Relaxed point defects in AgCd2AlTe4 (I-4)

Each is one defect in a periodic cell, named by the atoms that it adds and removes. Nearby atoms may have rearranged, and its site needn't be the most stable one. Unless it was free, the lattice is the bulk crystal's, which may come from another functional.

Ag in place of one Al atom (Ag7Al5Cd12Te24, charge -1, atomic moments summing to 0.7 μB), relaxed in r2SCAN+rVV10:
48
Lattice="3.1836 -9.5508 -6.384 3.1836 9.5508 -6.384 9.5508 -3.1836 6.384" pbc="T T T"
Cd 6.428 -3.235 -9.631
Al 9.561 -0.029 -9.572
Cd 6.349 3.194 -9.514
Te 4.701 -4.839 -8.016
Te 8.096 -1.57 -8.027
Te 4.653 1.5 -7.986
Cd 6.351 -6.455 -6.364
Ag 3.191 -3.191 -6.388
Cd 6.424 -0.016 -6.363
Cd 6.292 6.363 -6.37
Ag 9.587 -3.174 -6.341
Te 7.944 1.72 -4.864
Te 4.764 4.639 -4.863
Te 7.865 -4.664 -4.757
Te 4.806 -8.09 -4.672
Te 14.299 -4.639 -4.692
Te 4.831 -1.693 -4.745
Te 11.234 -1.696 -4.711
Cd 9.576 -6.36 -3.255
Cd 9.483 0.039 -3.264
Al 6.356 -3.17 -3.205
Al 12.748 -3.188 -3.166
Ag 6.36 3.184 -3.163
Al 12.7 3.187 -3.218
Cd 3.181 0.019 -3.131
Cd 9.571 6.366 -3.1
Te 7.902 -8.047 -1.687
Te 1.438 -1.67 -1.67
Te 7.841 -1.646 -1.656
Te 11.184 1.687 -1.686
Te 11.306 -11.028 -1.641
Te 4.887 -4.67 -1.633
Te 11.242 -4.71 -1.643
Te 4.829 1.579 -1.566
Te 7.91 4.773 -1.57
Ag 6.413 -6.387 -0.084
Ag 12.651 0.023 -0.077
Cd 9.566 -9.56 0.005
Cd 9.534 -3.17 0.004
Ag 0.009 0.005 -0.004
Ag 6.331 -0.045 0.044
Cd 9.569 3.269 0.027
Te 7.998 -4.879 1.624
Te 11.073 -1.48 1.637
Te 8.055 1.473 1.602
Te 11.072 -7.846 1.653
Te 4.693 -1.538 1.678
Al 9.587 0.038 3.179

Cd in place of one Te atom (Ag6Al6Cd13Te23, charge +2), relaxed in r2SCAN+rVV10:
48
Lattice="3.1836 -9.5508 -6.384 3.1836 9.5508 -6.384 9.5508 -3.1836 6.384" pbc="T T T"
Cd 7.213 0.645 -10.609
Cd 6.446 -3.202 -9.569
Al 9.545 -0.101 -9.479
Cd 6.032 3.564 -9.313
Te 4.594 -4.746 -8.069
Te 4.791 1.415 -8.052
Te 8.177 -1.695 -7.894
Cd 6.696 -5.96 -6.813
Ag 3.318 3.172 -6.463
Ag 3.178 -3.102 -6.362
Cd 12.634 0.004 -6.376
Cd 6.496 -0.083 -6.32
Ag 9.598 -3.422 -6.21
Te 7.957 1.713 -4.766
Te 14.329 -4.624 -4.717
Te 4.836 -1.678 -4.738
Te 11.184 -1.72 -4.738
Te 4.887 4.646 -4.749
Te 7.82 -4.771 -4.609
Cd 9.626 -6.433 -3.172
Al 12.713 -3.16 -3.205
Al 6.325 -3.146 -3.184
Cd 9.541 0.004 -3.168
Cd 3.184 0.064 -3.227
Al 6.449 3.181 -3.221
Te 11.228 -10.916 -1.703
Te 7.803 -8.01 -1.678
Te 11.26 -4.688 -1.664
Te 1.544 -1.653 -1.661
Te 4.972 1.637 -1.676
Te 11.342 1.635 -1.682
Te 7.908 4.724 -1.66
Te 4.903 -4.7 -1.608
Te 7.834 -1.658 -1.641
Ag 12.439 6.215 -0.36
Cd 9.644 3.178 -0.1
Ag 6.416 -6.345 0.01
Cd 9.565 -3.155 -0.022
Ag 6.447 0.032 0.03
Cd 3.211 -3.159 0.054
Te 11 -7.768 1.548
Te 8.019 -4.817 1.628
Te 4.704 -1.392 1.616
Te 11.136 -1.442 1.561
Te 8.115 1.542 1.588
Al 9.621 0.026 3.094
Al 9.529 -6.292 3.169
Cd 6.367 -3.115 3.165

Cd in place of one Te atom (Ag6Al6Cd13Te23, charge +4), relaxed in r2SCAN+rVV10:
48
Lattice="3.1836 -9.5508 -6.384 3.1836 9.5508 -6.384 9.5508 -3.1836 6.384" pbc="T T T"
Cd 6.266 -3.296 -9.704
Al 9.941 -0.629 -9.113
Cd 5.792 3.628 -9.127
Te 4.506 -4.796 -8.074
Te 4.704 1.364 -8.062
Te 7.914 -1.66 -8.004
Cd 6.658 -5.988 -6.941
Ag 9.597 -3.236 -6.498
Ag 9.553 3.157 -6.402
Cd 6.402 0.016 -6.291
Cd 5.988 6.484 -6.113
Cd 12.965 -0.331 -6.016
Te 14.329 -4.601 -4.772
Te 4.772 -1.663 -4.8
Te 7.943 1.703 -4.77
Te 7.829 -4.726 -4.692
Te 11.077 -1.813 -4.688
Te 4.75 4.488 -4.737
Cd 3.138 0.076 -3.276
Cd 9.498 6.286 -3.276
Cd 9.828 -6.471 -3.217
Al 12.695 -3.26 -3.232
Al 6.281 -3.027 -3.231
Cd 9.543 0.038 -3.158
Al 6.416 3.14 -3.22
Al 12.632 3.228 -3.228
Cd 6.493 -6.343 -2.85
Te 11.115 -10.997 -1.792
Te 1.516 -1.676 -1.748
Te 7.826 -1.653 -1.677
Te 4.936 1.58 -1.698
Te 11.281 1.654 -1.665
Te 7.877 4.641 -1.664
Te 11.221 -4.694 -1.621
Te 4.776 -4.543 -1.565
Te 8.02 -8.245 -1.533
Ag 12.343 6.114 -0.502
Ag 12.772 -0.089 -0.178
Ag 12.704 -6.318 -0.008
Cd 9.524 -3.135 -0.025
Ag 6.411 -0.004 -0.03
Cd 9.661 3.221 -0.015
Te 4.687 -1.474 1.54
Te 11.079 -1.452 1.548
Te 8.097 1.452 1.503
Te 11.002 -7.739 1.574
Te 7.999 -4.862 1.552
Al 9.553 -0.03 3.09

Cd in place of one Te atom (Ag6Al6Cd13Te23, charge -2), relaxed in r2SCAN+rVV10:
48
Lattice="3.1836 -9.5508 -6.384 3.1836 9.5508 -6.384 9.5508 -3.1836 6.384" pbc="T T T"
Cd 6.475 -3.054 -9.566
Al 9.645 -0.096 -9.521
Te 4.676 -4.742 -8.147
Te 4.573 1.547 -7.889
Te 8.216 -1.652 -7.841
Cd 5.437 -7.206 -6.874
Ag 3.43 -9.095 -6.559
Cd 6.401 -0.024 -6.435
Ag 3.139 3.267 -6.266
Cd 12.765 0.028 -6.246
Ag 9.395 -3.498 -6.106
Te 7.505 -5.043 -4.823
Te 14.504 -4.385 -4.794
Te 4.888 -1.731 -4.753
Te 7.931 1.721 -4.777
Te 11.195 -1.787 -4.741
Te 4.919 4.724 -4.73
Cd 4.852 -8.17 -4.358
Cd 3.171 -6.449 -3.317
Cd 9.434 -6.359 -3.249
Al 6.387 -3.305 -3.225
Al 12.795 -3.149 -3.152
Cd 3.284 -0.008 -3.167
Cd 9.572 0.001 -3.207
Al 6.429 3.19 -3.196
Cd 9.601 6.292 -3.193
Te 11.168 -10.939 -1.737
Te 11.242 -4.733 -1.727
Te 7.856 -1.692 -1.699
Te 7.928 -8.078 -1.558
Te 4.824 -4.65 -1.626
Te 1.477 -1.616 -1.624
Te 11.269 1.699 -1.645
Te 4.889 1.768 -1.642
Te 7.874 4.724 -1.589
Ag 6.365 -6.337 -0.098
Ag 6.378 0.037 -0.078
Ag 12.735 -6.351 -0.033
Cd 9.606 -3.154 -0.032
Cd 3.262 -3.067 0.032
Cd 9.728 3.354 0.062
Te 8.048 1.603 1.517
Te 8.055 -4.89 1.591
Te 11.077 -7.753 1.684
Te 4.884 -1.506 1.678
Te 11.053 -1.468 1.709
Al 9.499 0.137 3.125
Al 9.563 -6.313 3.191

Cd in place of one Te atom (Ag6Al6Cd13Te23, charge -4), relaxed in r2SCAN+rVV10:
48
Lattice="3.1836 -9.5508 -6.384 3.1836 9.5508 -6.384 9.5508 -3.1836 6.384" pbc="T T T"
Cd 6.388 -3.234 -9.447
Te 8.09 -1.438 -8.119
Te 4.73 1.581 -8.108
Te 4.805 -4.973 -7.9
Ag 9.559 -3.11 -6.562
Cd 6.303 -0.085 -6.474
Ag 3.209 3.144 -6.424
Ag 3.273 -3.309 -6.311
Cd 4.733 -8.674 -5.678
Cd 6.327 -6.522 -5.377
Te 11.258 -1.72 -4.774
Te 7.889 1.679 -4.841
Te 4.871 4.683 -4.786
Te 14.113 -4.794 -4.654
Te 8.1 -4.404 -4.568
Te 4.852 -1.657 -4.629
Cd 3.97 -6.941 -3.571
Al 6.105 -8.995 -3.5
Cd 9.581 0.01 -3.264
Al 6.347 3.113 -3.247
Al 12.74 -3.146 -3.118
Cd 9.556 -6.3 -3.008
Al 6.442 -3.074 -3.05
Cd 3.215 0.086 -3.011
Te 11.095 -11.01 -1.79
Te 4.84 -4.584 -1.675
Te 1.362 -1.675 -1.682
Te 11.257 1.676 -1.674
Te 7.861 4.676 -1.725
Te 7.875 -8.037 -1.598
Te 11.347 -4.681 -1.496
Te 7.896 -1.493 -1.525
Te 4.799 1.901 -1.54
Ag 12.131 6.107 -0.271
Ag 6.314 -6.305 -0.125
Cd 3.22 -3.034 0.019
Ag 6.17 0.067 0.008
Cd 9.444 3.111 -0.014
Cd 9.637 -9.417 0.084
Cd 9.584 -3.119 0.055
Te 8.075 -4.957 1.563
Te 11.092 -1.421 1.715
Te 7.942 1.482 1.707
Te 11.251 -7.976 1.816
Te 4.647 -1.421 1.751
Cd 6.34 -3.221 2.991
Al 9.631 -6.45 3.081
Al 9.577 0.099 3.269

Cd in place of one Te atom (Ag6Al6Cd13Te23, charge +3, atomic moments summing to 0.5 μB), relaxed in r2SCAN+rVV10:
48
Lattice="3.1836 -9.5508 -6.384 3.1836 9.5508 -6.384 9.5508 -3.1836 6.384" pbc="T T T"
Cd 6.38 -3.175 -9.634
Al 9.674 -0.092 -9.39
Cd 5.908 3.53 -9.21
Te 4.568 -4.75 -8.081
Te 8.092 -1.601 -7.985
Te 4.684 1.402 -7.999
Cd 6.686 -6.001 -6.928
Ag 9.457 -3.418 -6.323
Ag 3.174 -3.151 -6.346
Cd 6.454 -0.032 -6.326
Cd 6.188 6.411 -6.235
Cd 12.85 -0.286 -6.091
Te 4.833 -1.687 -4.767
Te 7.972 1.746 -4.831
Te 14.299 -4.608 -4.735
Te 11.063 -1.851 -4.692
Te 4.782 4.572 -4.747
Te 7.747 -4.89 -4.563
Cd 5.899 -6.946 -3.274
Cd 3.177 0.064 -3.265
Al 6.436 3.173 -3.265
Al 12.699 -3.227 -3.186
Al 6.321 -3.092 -3.191
Cd 9.536 0.049 -3.198
Al 12.644 3.247 -3.211
Cd 9.773 -6.466 -3.125
Te 11.198 -10.998 -1.74
Te 1.542 -1.672 -1.729
Te 7.855 -1.653 -1.666
Te 4.99 1.598 -1.72
Te 11.257 1.671 -1.662
Te 7.844 4.708 -1.672
Te 4.874 -4.654 -1.583
Te 11.25 -4.687 -1.579
Te 8.114 -8.19 -1.51
Ag 12.389 6.09 -0.422
Ag 6.488 -6.429 -0.167
Ag 12.745 -0.034 -0.116
Cd 9.507 -3.167 0.023
Ag 6.417 -0.02 -0.005
Cd 9.609 3.242 -0.021
Te 8.083 1.48 1.549
Te 10.994 -7.769 1.6
Te 7.941 -4.855 1.606
Te 11.087 -1.459 1.577
Te 4.645 -1.391 1.571
Cd 6.285 -3.137 3.14
Al 9.582 0.009 3.103

Cd in place of one Te atom (Ag6Al6Cd13Te23, charge -1, atomic moments summing to 0.5 μB), relaxed in r2SCAN+rVV10:
48
Lattice="3.1836 -9.5508 -6.384 3.1836 9.5508 -6.384 9.5508 -3.1836 6.384" pbc="T T T"
Cd 6.474 -3.059 -9.602
Cd 6.393 3.22 -9.501
Al 9.57 -0.039 -9.339
Te 4.646 -4.727 -8.192
Te 4.658 1.514 -7.95
Te 8.181 -1.687 -7.801
Cd 5.425 -7.124 -6.893
Ag 3.482 -9.116 -6.59
Cd 6.408 -0.044 -6.372
Cd 12.768 -0.04 -6.277
Ag 3.183 3.217 -6.331
Ag 9.422 -3.548 -6.092
Te 7.492 -5.054 -4.828
Te 14.521 -4.39 -4.838
Te 4.858 -1.76 -4.76
Te 11.178 -1.795 -4.741
Te 7.909 1.718 -4.738
Te 4.897 4.698 -4.74
Cd 4.851 -8.146 -4.394
Cd 9.469 -6.333 -3.281
Al 6.4 -3.292 -3.243
Al 12.81 -3.165 -3.201
Cd 3.282 0.005 -3.207
Cd 9.569 0.001 -3.189
Al 6.396 3.196 -3.172
Te 11.195 -10.968 -1.768
Te 11.265 -4.721 -1.731
Te 7.832 -1.685 -1.691
Te 11.296 1.684 -1.653
Te 4.893 -4.639 -1.559
Te 1.515 -1.627 -1.646
Te 4.848 1.758 -1.625
Te 7.876 4.732 -1.611
Te 7.964 -8.03 -1.529
Cd 9.596 -3.159 -0.052
Ag 6.339 0.019 -0.068
Ag 6.393 -6.36 -0.013
Ag 12.712 -6.376 -0.04
Cd 9.733 3.345 0.017
Cd 3.234 -3.077 0.068
Te 8.034 1.606 1.478
Te 8.074 -4.871 1.62
Te 11.104 -7.829 1.678
Te 11.062 -1.462 1.659
Te 4.747 -1.399 1.711
Cd 6.363 -3.2 3.14
Al 9.49 0.136 3.071
Al 9.59 -6.334 3.186

Cd in place of one Te atom (Ag6Al6Cd13Te23, charge -3, atomic moments summing to 0.4 μB), relaxed in r2SCAN+rVV10:
48
Lattice="3.1836 -9.5508 -6.384 3.1836 9.5508 -6.384 9.5508 -3.1836 6.384" pbc="T T T"
Cd 6.447 -3.148 -9.612
Al 9.244 0.215 -9.549
Te 4.84 1.583 -8.199
Te 4.624 -4.704 -8.114
Te 8.088 -1.595 -7.927
Ag 3.291 3.11 -6.497
Ag 9.621 -3.27 -6.361
Cd 6.275 -0.042 -6.425
Cd 5.649 -6.12 -5.799
Cd 5.139 -8.802 -5.561
Te 7.856 1.693 -4.777
Te 4.885 4.659 -4.791
Te 14.209 -4.672 -4.741
Te 7.882 -4.579 -4.653
Te 11.249 -1.705 -4.744
Te 4.808 -1.661 -4.648
Cd 4.33 -7.034 -3.383
Cd 9.575 0.031 -3.221
Al 6.316 3.124 -3.165
Cd 9.489 -6.352 -3.102
Al 6.411 -3.09 -3.079
Al 12.766 -3.139 -3.135
Cd 3.204 0.113 -3.039
Te 11.173 -11.004 -1.758
Te 1.428 -1.707 -1.714
Te 11.304 1.673 -1.675
Te 7.891 4.665 -1.687
Te 7.842 -8.046 -1.561
Te 11.252 -4.654 -1.598
Te 4.844 -4.572 -1.63
Te 7.831 -1.483 -1.549
Te 4.676 1.955 -1.487
Ag 12.416 6.238 -0.255
Ag 6.291 -6.306 -0.058
Cd 9.537 -3.101 0.021
Ag 6.096 0.099 -0.012
Cd 9.538 3.132 0.001
Cd 9.633 -9.445 0.069
Ag 12.656 -6.393 0.099
Cd 3.233 -3.016 0.074
Te 8.109 -4.97 1.575
Te 11.103 -1.409 1.646
Te 7.934 1.491 1.624
Te 11.282 -8.062 1.807
Te 4.691 -1.427 1.833
Al 9.68 -6.491 3.054
Cd 6.405 -3.253 3.054
Al 9.539 0.082 3.167

Cd in place of one Al atom (Ag6Al5Cd13Te24, charge -1), relaxed in r2SCAN+rVV10:
48
Lattice="3.1836 -9.5508 -6.384 3.1836 9.5508 -6.384 9.5508 -3.1836 6.384" pbc="T T T"
Cd 6.39 -3.182 -9.611
Al 9.562 -0.022 -9.572
Cd 6.355 3.188 -9.534
Te 4.686 -4.83 -8.021
Te 8.088 -1.552 -8.036
Te 4.663 1.507 -7.996
Cd 6.341 -6.409 -6.366
Cd 6.395 -0.038 -6.391
Cd 6.315 6.388 -6.386
Ag 9.55 -3.152 -6.327
Te 7.978 1.629 -4.869
Te 4.726 4.722 -4.864
Te 4.821 -8.084 -4.694
Te 7.865 -4.662 -4.743
Te 14.274 -4.635 -4.715
Te 4.83 -1.705 -4.74
Te 11.238 -1.694 -4.713
Cd 9.578 -6.356 -3.236
Al 6.356 -3.176 -3.193
Al 12.749 -3.175 -3.181
Cd 3.17 0.008 -3.165
Cd 9.524 0.004 -3.237
Cd 6.363 3.185 -3.188
Al 12.701 3.178 -3.212
Cd 9.578 6.364 -3.128
Te 7.897 -8.039 -1.685
Te 1.439 -1.662 -1.678
Te 11.21 1.671 -1.68
Te 11.296 -11.038 -1.642
Te 4.879 -4.682 -1.632
Te 11.256 -4.703 -1.646
Te 7.848 -1.661 -1.647
Te 4.803 1.55 -1.526
Te 7.927 4.807 -1.526
Ag 6.406 -6.377 -0.066
Ag 12.67 -0.004 -0.06
Cd 9.557 -9.558 0.001
Ag 12.729 -6.376 -0.002
Cd 9.54 -3.182 0
Ag 0.009 0.004 -0.003
Cd 9.582 3.225 0.012
Ag 6.365 -0.054 0.052
Te 11.071 -7.848 1.649
Te 8.009 -4.886 1.623
Te 11.067 -1.479 1.636
Te 8.056 1.477 1.617
Te 4.703 -1.528 1.675
Al 9.579 0.03 3.187

Al in place of one Te atom (Ag6Al7Cd12Te23, charge +1), relaxed in r2SCAN+rVV10:
48
Lattice="3.1836 -9.5508 -6.384 3.1836 9.5508 -6.384 9.5508 -3.1836 6.384" pbc="T T T"
Cd 6.467 -3.108 -9.579
Al 9.569 -0.145 -9.217
Cd 5.984 3.596 -9.232
Te 4.629 -4.778 -8.18
Te 4.779 1.428 -8.006
Te 8.155 -1.758 -7.739
Ag 3.531 -8.995 -6.588
Cd 5.672 -6.842 -6.61
Ag 3.303 3.183 -6.42
Cd 6.467 -0.075 -6.264
Cd 12.695 -0.061 -6.323
Ag 9.556 3.156 -6.317
Ag 9.458 -3.607 -6.071
Te 7.479 -5.076 -4.824
Te 14.6 -4.382 -4.846
Te 4.797 -1.762 -4.775
Te 11.163 -1.799 -4.746
Te 7.89 1.722 -4.659
Te 4.894 4.685 -4.73
Al 4.932 -8.595 -4.595
Cd 9.504 -6.384 -3.318
Al 6.336 -3.283 -3.279
Al 12.824 -3.172 -3.262
Cd 3.233 0.045 -3.254
Cd 9.572 -0.01 -3.162
Al 6.365 3.212 -3.116
Te 11.211 -10.945 -1.778
Te 11.267 -4.718 -1.798
Te 7.81 -1.731 -1.725
Te 11.344 1.666 -1.662
Te 7.901 -8.001 -1.558
Te 4.897 -4.695 -1.563
Te 1.518 -1.574 -1.62
Te 4.816 1.706 -1.6
Te 7.897 4.734 -1.596
Ag 12.711 -6.352 -0.11
Cd 9.606 -3.169 -0.098
Ag 6.41 0.017 -0.092
Cd 9.789 3.338 -0.025
Cd 3.227 -3.097 0.081
Te 8.085 1.61 1.454
Te 11.012 -7.743 1.579
Te 8.039 -4.811 1.603
Te 11.096 -1.447 1.559
Te 4.703 -1.323 1.681
Al 9.528 0.1 3.018
Cd 6.329 -3.165 3.147
Al 9.529 -6.253 3.196

Al in place of one Te atom (Ag6Al7Cd12Te23, charge +3), relaxed in r2SCAN+rVV10:
48
Lattice="3.1836 -9.5508 -6.384 3.1836 9.5508 -6.384 9.5508 -3.1836 6.384" pbc="T T T"
Al 6.823 0.19 -10.088
Cd 6.455 -3.393 -9.563
Al 9.438 -0.107 -9.54
Te 5.001 1.378 -8.303
Te 4.587 -4.809 -8.029
Te 8.1 -1.718 -7.914
Cd 6.703 -6.006 -6.78
Ag 3.38 3.171 -6.469
Ag 9.601 -3.471 -6.22
Cd 6.506 -0.072 -6.208
Te 11.196 -1.708 -4.82
Te 8.008 1.742 -4.769
Te 4.976 4.639 -4.807
Te 14.323 -4.717 -4.683
Te 4.794 -1.67 -4.74
Te 7.808 -4.751 -4.612
Al 12.659 -3.171 -3.261
Cd 9.595 -6.429 -3.177
Al 6.336 -3.098 -3.195
Cd 9.57 -0.018 -3.204
Cd 3.167 0.074 -3.205
Al 6.477 3.178 -3.217
Cd 2.76 -5.675 -2.929
Te 7.736 -8.03 -1.74
Te 11.236 -4.657 -1.678
Te 7.836 -1.611 -1.652
Te 4.988 1.641 -1.689
Te 11.428 1.585 -1.748
Te 7.943 4.718 -1.659
Te 11.327 -10.983 -1.636
Te 4.936 -4.667 -1.608
Te 1.503 -1.597 -1.628
Cd 9.625 3.017 -0.212
Cd 9.465 -9.538 -0.098
Ag 6.461 -6.336 -0.013
Ag 12.739 -6.256 -0.042
Cd 3.252 -3.091 0.01
Cd 9.543 -3.125 -0.029
Ag 6.464 0.074 0.039
Ag 12.639 6.334 -0.032
Te 10.908 -7.653 1.457
Te 11.18 -1.443 1.519
Te 7.965 -4.737 1.624
Te 4.69 -1.335 1.616
Te 8.136 1.539 1.633
Al 9.498 -6.194 3.142
Al 9.646 -0.02 3.096
Cd 6.354 -3.032 3.198

Al in place of one Te atom (Ag6Al7Cd12Te23, charge -3), relaxed in r2SCAN+rVV10:
48
Lattice="3.1836 -9.5508 -6.384 3.1836 9.5508 -6.384 9.5508 -3.1836 6.384" pbc="T T T"
Cd 6.37 -3.154 -9.554
Te 4.752 -4.883 -8.012
Te 8.11 -1.543 -8.022
Te 4.656 1.552 -8.03
Cd 6.341 -0.043 -6.457
Ag 3.234 -3.249 -6.378
Ag 9.603 -3.174 -6.405
Cd 6.169 -6.559 -5.914
Al 4.658 -8.363 -4.98
Te 11.268 -1.693 -4.75
Te 7.911 1.705 -4.827
Te 4.871 4.698 -4.784
Te 14.15 -4.713 -4.735
Te 7.94 -4.593 -4.712
Te 4.857 -1.688 -4.7
Cd 3.575 -6.627 -3.451
Al 6.197 -9.375 -3.355
Al 6.378 3.16 -3.254
Al 6.428 -3.146 -3.151
Cd 9.599 0.041 -3.244
Cd 9.486 -6.358 -3.121
Al 12.737 -3.171 -3.136
Cd 3.232 0.06 -3.102
Te 11.244 -11.095 -1.668
Te 4.89 -4.628 -1.662
Te 1.438 -1.637 -1.664
Te 11.259 1.714 -1.655
Te 7.868 4.69 -1.692
Te 7.852 -8.09 -1.624
Te 11.263 -4.717 -1.598
Te 7.899 -1.576 -1.626
Te 4.854 1.832 -1.623
Ag 6.392 -6.327 -0.096
Ag 6.244 0.019 -0.074
Cd 9.646 -9.48 0.014
Cd 9.569 -3.153 0.023
Cd 3.223 -3.09 -0.018
Ag 12.721 0.009 -0.002
Cd 9.451 3.123 0.031
Ag 12.641 6.296 0.019
Te 8.036 -4.892 1.617
Te 11.148 -7.874 1.727
Te 4.707 -1.461 1.682
Te 11.07 -1.446 1.683
Te 7.937 1.427 1.674
Al 9.604 -6.364 3.132
Cd 6.369 -3.153 3.134
Al 9.549 0.047 3.244

Al in place of one Te atom (Ag6Al7Cd12Te23, charge +2, atomic moments summing to 0.4 μB), loosely relaxed in r2SCAN+rVV10:
48
Lattice="3.1836 -9.5508 -6.384 3.1836 9.5508 -6.384 9.5508 -3.1836 6.384" pbc="T T T"
Al 7.122 0.856 -10.422
Cd 6.391 -3.285 -9.619
Al 9.423 -0.003 -9.389
Cd 5.892 3.914 -9.198
Te 5.083 1.317 -8.369
Te 4.589 -4.823 -8.059
Te 8.124 -1.786 -7.921
Cd 6.638 -6.067 -6.74
Ag 3.503 3.081 -6.646
Cd 12.729 -0.043 -6.414
Ag 3.165 -9.378 -6.309
Cd 6.531 -0.17 -6.278
Ag 9.556 -3.524 -6.227
Te 14.304 -4.746 -4.819
Te 11.197 -1.765 -4.822
Te 7.961 1.694 -4.783
Te 4.898 4.604 -4.811
Te 4.793 -1.686 -4.72
Te 7.787 -4.823 -4.578
Al 12.734 -3.237 -3.333
Al 6.328 -3.13 -3.183
Cd 3.119 0.048 -3.193
Cd 9.587 -0.029 -3.229
Al 6.428 3.152 -3.243
Cd 9.651 -6.456 -3.143
Te 11.299 -11.015 -1.705
Te 11.282 -4.643 -1.682
Te 7.853 -1.638 -1.666
Te 4.955 1.61 -1.683
Te 11.396 1.577 -1.733
Te 7.905 4.654 -1.675
Te 7.842 -8.02 -1.614
Te 1.446 -1.571 -1.584
Te 4.924 -4.643 -1.536
Cd 9.616 3.04 -0.149
Ag 6.462 -6.346 0.042
Ag 12.754 -6.285 -0.044
Cd 9.574 -3.124 -0.017
Ag 6.387 -0.04 0.031
Cd 3.188 -3.071 0.074
Te 10.921 -7.641 1.509
Te 11.225 -1.412 1.485
Te 7.964 -4.709 1.646
Te 8.081 1.47 1.593
Te 4.601 -1.305 1.692
Al 9.636 -0.03 3.067
Al 9.468 -6.19 3.177
Cd 6.268 -3.041 3.203

Al in place of one Te atom (Ag6Al7Cd12Te23, charge -2, atomic moments summing to 0.4 μB), relaxed in r2SCAN+rVV10:
48
Lattice="3.1836 -9.5508 -6.384 3.1836 9.5508 -6.384 9.5508 -3.1836 6.384" pbc="T T T"
Cd 6.405 -3.063 -9.567
Al 9.513 -0.021 -9.548
Te 4.679 -4.814 -8.116
Te 8.154 -1.627 -7.868
Te 4.569 1.534 -7.909
Ag 3.611 -9.084 -6.537
Cd 5.72 -6.949 -6.484
Cd 6.354 -0.035 -6.412
Cd 12.746 -0.01 -6.276
Ag 9.432 -3.416 -6.158
Te 7.6 -4.937 -4.801
Te 14.424 -4.441 -4.81
Te 4.846 -1.765 -4.755
Te 7.889 1.702 -4.751
Te 11.186 -1.781 -4.711
Te 4.869 4.709 -4.721
Al 4.709 -8.227 -4.453
Cd 3.292 -6.499 -3.254
Cd 9.423 -6.382 -3.21
Al 6.373 -3.277 -3.204
Cd 3.237 -0.022 -3.193
Cd 9.564 0.005 -3.183
Al 6.376 3.18 -3.186
Cd 9.559 6.323 -3.169
Al 12.774 -3.194 -3.149
Te 11.222 -11.023 -1.671
Te 11.233 -4.763 -1.687
Te 7.842 -1.686 -1.671
Te 4.85 1.721 -1.651
Te 7.874 -8.094 -1.559
Te 4.846 -4.653 -1.585
Te 1.482 -1.65 -1.631
Te 11.234 1.709 -1.615
Te 7.841 4.699 -1.594
Ag 6.331 0.009 -0.064
Ag 6.361 -6.36 -0.039
Ag 12.706 -6.441 -0.017
Cd 9.568 -3.194 -0.021
Cd 3.233 -3.091 0.064
Ag 12.675 0.058 0.091
Cd 9.635 3.308 0.115
Te 8.034 -4.899 1.64
Te 7.997 1.532 1.577
Te 11.08 -7.857 1.729
Te 4.793 -1.469 1.713
Te 11.027 -1.485 1.684
Al 9.562 -6.356 3.2
Al 9.492 0.074 3.16

Al in place of one Ag atom (Ag5Al7Cd12Te24, charge +2), relaxed in r2SCAN+rVV10:
48
Lattice="3.1836 -9.5508 -6.384 3.1836 9.5508 -6.384 9.5508 -3.1836 6.384" pbc="T T T"
Cd 6.455 -3.2 -9.582
Al 9.548 -0.077 -9.57
Cd 6.282 3.237 -9.581
Te 4.66 -4.779 -8.046
Te 8.047 -1.514 -7.998
Te 4.686 1.52 -8.034
Cd 6.378 -6.321 -6.477
Al 3.184 -9.545 -6.383
Ag 9.484 -3.224 -6.364
Ag 3.192 3.151 -6.391
Cd 6.343 0 -6.329
Cd 12.662 0.061 -6.309
Cd 6.421 6.338 -6.301
Te 4.789 -8.113 -4.829
Te 14.314 -4.618 -4.837
Te 11.165 -1.716 -4.775
Te 4.844 4.623 -4.757
Te 7.835 -4.697 -4.727
Te 4.8 -1.704 -4.718
Te 7.898 1.716 -4.75
Cd 9.555 -6.358 -3.209
Al 6.343 -3.178 -3.19
Al 12.735 -3.098 -3.222
Cd 9.512 -0.009 -3.197
Cd 3.235 0.072 -3.182
Al 6.384 3.173 -3.192
Al 12.637 3.209 -3.188
Cd 9.536 6.289 -3.175
Te 7.826 -8.034 -1.69
Te 4.85 -4.713 -1.665
Te 11.302 -4.697 -1.72
Te 7.838 -1.68 -1.641
Te 11.262 1.622 -1.646
Te 4.933 1.658 -1.605
Te 7.823 4.701 -1.603
Te 11.305 -11.104 -1.544
Te 1.435 -1.596 -1.548
Cd 9.578 -3.201 -0.059
Cd 9.526 3.114 -0.053
Ag 6.352 -6.373 -0.035
Ag 12.718 -6.324 -0.015
Ag 6.426 -0.001 0.014
Te 11.045 -7.754 1.646
Te 8.013 -4.871 1.6
Te 11.085 -1.513 1.629
Te 4.765 -1.476 1.665
Te 8.061 1.452 1.689
Al 9.645 -0.004 3.185
